Relaxed structures: monolayer PtTe2 on Mg(0001)

The learned potential PET-MAD placed the sheet on the contact. DFT then relaxed the sheet and the contact's outer planes.

The sheet on a slab of the contact (Mg76Pt12Te24), relaxed in r2SCAN+rVV10:
112
Lattice="0 13.713 0 -11.8758 -6.8565 0 0 0 27.397" pbc="T T F"
Mg -8.959 -4.691 7.074
Mg -10.834 -2.165 7.074
Mg -7.709 -1.804 7.074
Mg -4.584 -1.444 7.074
Mg -9.584 0.722 7.074
Mg -6.459 1.083 7.074
Mg -3.334 1.443 7.074
Mg -0.208 1.804 7.074
Mg -11.459 3.248 7.074
Mg -8.334 3.609 7.074
Mg -5.209 3.969 7.074
Mg -2.083 4.33 7.074
Mg -10.209 6.135 7.074
Mg -7.084 6.496 7.074
Mg -3.959 6.856 7.074
Mg -0.833 7.217 7.074
Mg -5.834 9.383 7.074
Mg -2.708 9.743 7.074
Mg -1.458 12.63 7.074
Mg -10.626 -3.97 9.68
Mg -7.5 -3.609 9.68
Mg -9.376 -1.083 9.68
Mg -6.25 -0.722 9.68
Mg -3.125 -0.361 9.68
Mg 0 0 9.68
Mg -11.251 1.443 9.68
Mg -8.126 1.804 9.68
Mg -5 2.165 9.68
Mg -1.875 2.526 9.68
Mg -10.001 4.33 9.68
Mg -6.875 4.691 9.68
Mg -3.75 5.052 9.68
Mg -0.625 5.413 9.68
Mg -8.751 7.217 9.68
Mg -5.625 7.578 9.68
Mg -2.5 7.939 9.68
Mg -4.375 10.465 9.68
Mg -1.25 10.826 9.68
Mg -8.959 -4.691 12.257
Mg -10.834 -2.165 12.257
Mg -7.709 -1.804 12.257
Mg -4.584 -1.444 12.257
Mg -9.584 0.722 12.257
Mg -6.459 1.083 12.257
Mg -3.334 1.443 12.257
Mg -0.208 1.804 12.257
Mg -11.459 3.248 12.257
Mg -8.334 3.609 12.257
Mg -5.209 3.969 12.257
Mg -2.083 4.33 12.257
Mg -10.209 6.135 12.257
Mg -7.084 6.496 12.257
Mg -3.959 6.856 12.257
Mg -0.833 7.217 12.257
Mg -5.834 9.383 12.257
Mg -2.708 9.743 12.257
Mg -1.458 12.63 12.257
Mg -6.248 -0.752 14.737
Mg -3.152 -0.366 14.746
Mg -5.593 7.585 14.737
Mg -2.478 7.973 14.749
Mg -4.367 10.464 14.744
Mg -1.258 10.845 14.741
Mg -7.472 -3.644 14.754
Mg -9.337 -1.117 14.843
Mg -0.047 -0.005 14.79
Mg -11.234 1.49 14.821
Mg -5.04 2.144 14.803
Mg -10.017 4.35 14.836
Mg -3.742 5.097 14.848
Mg -10.616 -4.005 14.905
Mg -8.111 1.778 14.858
Mg -1.928 2.523 14.85
Mg -6.858 4.696 14.913
Mg -0.602 5.448 14.897
Mg -8.727 7.184 14.867
Te -10.466 0.114 17.318
Te -8.496 3.545 17.254
Te -4.516 3.565 17.304
Te -0.569 3.55 17.306
Te -10.491 6.971 17.328
Te -8.478 -3.285 17.421
Te -6.476 0.111 17.443
Te -6.518 7.018 17.372
Te -2.57 7.001 17.444
Te -2.554 0.099 17.499
Te -0.608 10.397 17.475
Te -4.527 10.419 17.578
Pt -6.513 4.702 18.738
Pt -10.47 -2.159 18.838
Pt -8.487 1.265 18.781
Pt -10.474 4.69 18.797
Pt -2.55 4.698 18.828
Pt -8.502 8.131 18.822
Pt -6.514 -2.152 18.926
Pt -4.521 1.273 18.865
Pt -0.571 1.268 18.85
Pt -4.54 8.123 18.913
Pt -0.577 8.113 18.866
Pt -2.549 11.549 18.96
Te -10.479 -4.46 20.245
Te -10.428 2.401 20.224
Te -6.526 2.457 20.204
Te -8.49 5.815 20.197
Te -4.568 5.801 20.244
Te -0.556 5.824 20.25
Te -8.514 -0.984 20.27
Te -2.552 2.448 20.256
Te -6.551 9.244 20.312
Te -0.524 12.704 20.296
Te -4.543 -0.99 20.357
Te -2.536 9.239 20.352

The sheet on a slab of the contact (Mg95Pt12Te24), relaxed in r2SCAN+rVV10:
131
Lattice="0 13.713 0 -11.8758 -6.8565 0 0 0 29.9828" pbc="T T F"
Mg -10.626 -3.97 7.013
Mg -7.5 -3.609 7.013
Mg -9.376 -1.083 7.013
Mg -6.25 -0.722 7.013
Mg -3.125 -0.361 7.013
Mg 0 0 7.013
Mg -11.251 1.443 7.013
Mg -8.126 1.804 7.013
Mg -5 2.165 7.013
Mg -1.875 2.526 7.013
Mg -10.001 4.33 7.013
Mg -6.875 4.691 7.013
Mg -3.75 5.052 7.013
Mg -0.625 5.413 7.013
Mg -8.751 7.217 7.013
Mg -5.625 7.578 7.013
Mg -2.5 7.939 7.013
Mg -4.375 10.465 7.013
Mg -1.25 10.826 7.013
Mg -8.959 -4.691 9.631
Mg -10.834 -2.165 9.631
Mg -7.709 -1.804 9.631
Mg -4.584 -1.444 9.631
Mg -9.584 0.722 9.631
Mg -6.459 1.083 9.631
Mg -3.334 1.443 9.631
Mg -0.208 1.804 9.631
Mg -11.459 3.248 9.631
Mg -8.334 3.609 9.631
Mg -5.209 3.969 9.631
Mg -2.083 4.33 9.631
Mg -10.209 6.135 9.631
Mg -7.084 6.496 9.631
Mg -3.959 6.856 9.631
Mg -0.833 7.217 9.631
Mg -5.834 9.383 9.631
Mg -2.708 9.743 9.631
Mg -1.458 12.63 9.631
Mg -10.626 -3.97 12.235
Mg -7.5 -3.609 12.235
Mg -9.376 -1.083 12.235
Mg -6.25 -0.722 12.235
Mg -3.125 -0.361 12.235
Mg 0 0 12.235
Mg -11.251 1.443 12.235
Mg -8.126 1.804 12.235
Mg -5 2.165 12.235
Mg -1.875 2.526 12.235
Mg -10.001 4.33 12.235
Mg -6.875 4.691 12.235
Mg -3.75 5.052 12.235
Mg -0.625 5.413 12.235
Mg -8.751 7.217 12.235
Mg -5.625 7.578 12.235
Mg -2.5 7.939 12.235
Mg -4.375 10.465 12.235
Mg -1.25 10.826 12.235
Mg -8.959 -4.691 14.834
Mg -10.834 -2.165 14.834
Mg -7.709 -1.804 14.834
Mg -4.584 -1.444 14.834
Mg -9.584 0.722 14.834
Mg -6.459 1.083 14.834
Mg -3.334 1.443 14.834
Mg -0.208 1.804 14.834
Mg -11.459 3.248 14.834
Mg -8.334 3.609 14.834
Mg -5.209 3.969 14.834
Mg -2.083 4.33 14.834
Mg -10.209 6.135 14.834
Mg -7.084 6.496 14.834
Mg -3.959 6.856 14.834
Mg -0.833 7.217 14.834
Mg -5.834 9.383 14.834
Mg -2.708 9.743 14.834
Mg -1.458 12.63 14.834
Mg -7.486 -3.628 17.365
Mg -9.352 -1.104 17.438
Mg -6.248 -0.739 17.356
Mg -3.138 -0.364 17.363
Mg -0.031 -0.004 17.391
Mg -11.238 1.474 17.422
Mg -5.026 2.153 17.4
Mg -1.907 2.523 17.437
Mg -10.015 4.342 17.436
Mg -5.607 7.584 17.352
Mg -2.488 7.958 17.362
Mg -4.372 10.465 17.371
Mg -1.254 10.835 17.358
Mg -10.62 -3.99 17.491
Mg -8.111 1.784 17.451
Mg -6.867 4.699 17.511
Mg -3.748 5.082 17.451
Mg -0.613 5.433 17.486
Mg -8.738 7.195 17.466
Te -8.509 3.526 19.901
Te -10.483 0.101 19.973
Te -4.525 3.537 19.962
Te -0.581 3.531 19.957
Te -10.504 6.959 19.98
Te -6.516 7.008 20.024
Te -8.477 -3.303 20.072
Te -6.485 0.08 20.103
Te -2.582 6.993 20.09
Te -0.632 10.386 20.127
Te -2.571 0.073 20.154
Te -4.536 10.405 20.235
Pt -8.499 1.248 21.423
Pt -10.486 4.674 21.433
Pt -6.523 4.684 21.375
Pt -10.48 -2.176 21.47
Pt -0.583 1.249 21.489
Pt -4.534 1.253 21.515
Pt -2.562 4.682 21.461
Pt -8.509 8.113 21.461
Pt -0.589 8.099 21.509
Pt -6.524 -2.171 21.585
Pt -4.55 8.107 21.564
Pt -2.562 11.533 21.619
Te -6.543 2.443 22.849
Te -8.498 5.795 22.835
Te -10.489 -4.472 22.883
Te -8.535 -1 22.916
Te -10.438 2.39 22.867
Te -2.559 2.433 22.9
Te -4.577 5.778 22.887
Te -0.57 5.803 22.888
Te -0.527 12.691 22.943
Te -4.555 -1.002 23.017
Te -6.567 9.22 22.964
Te -2.544 9.216 23.005
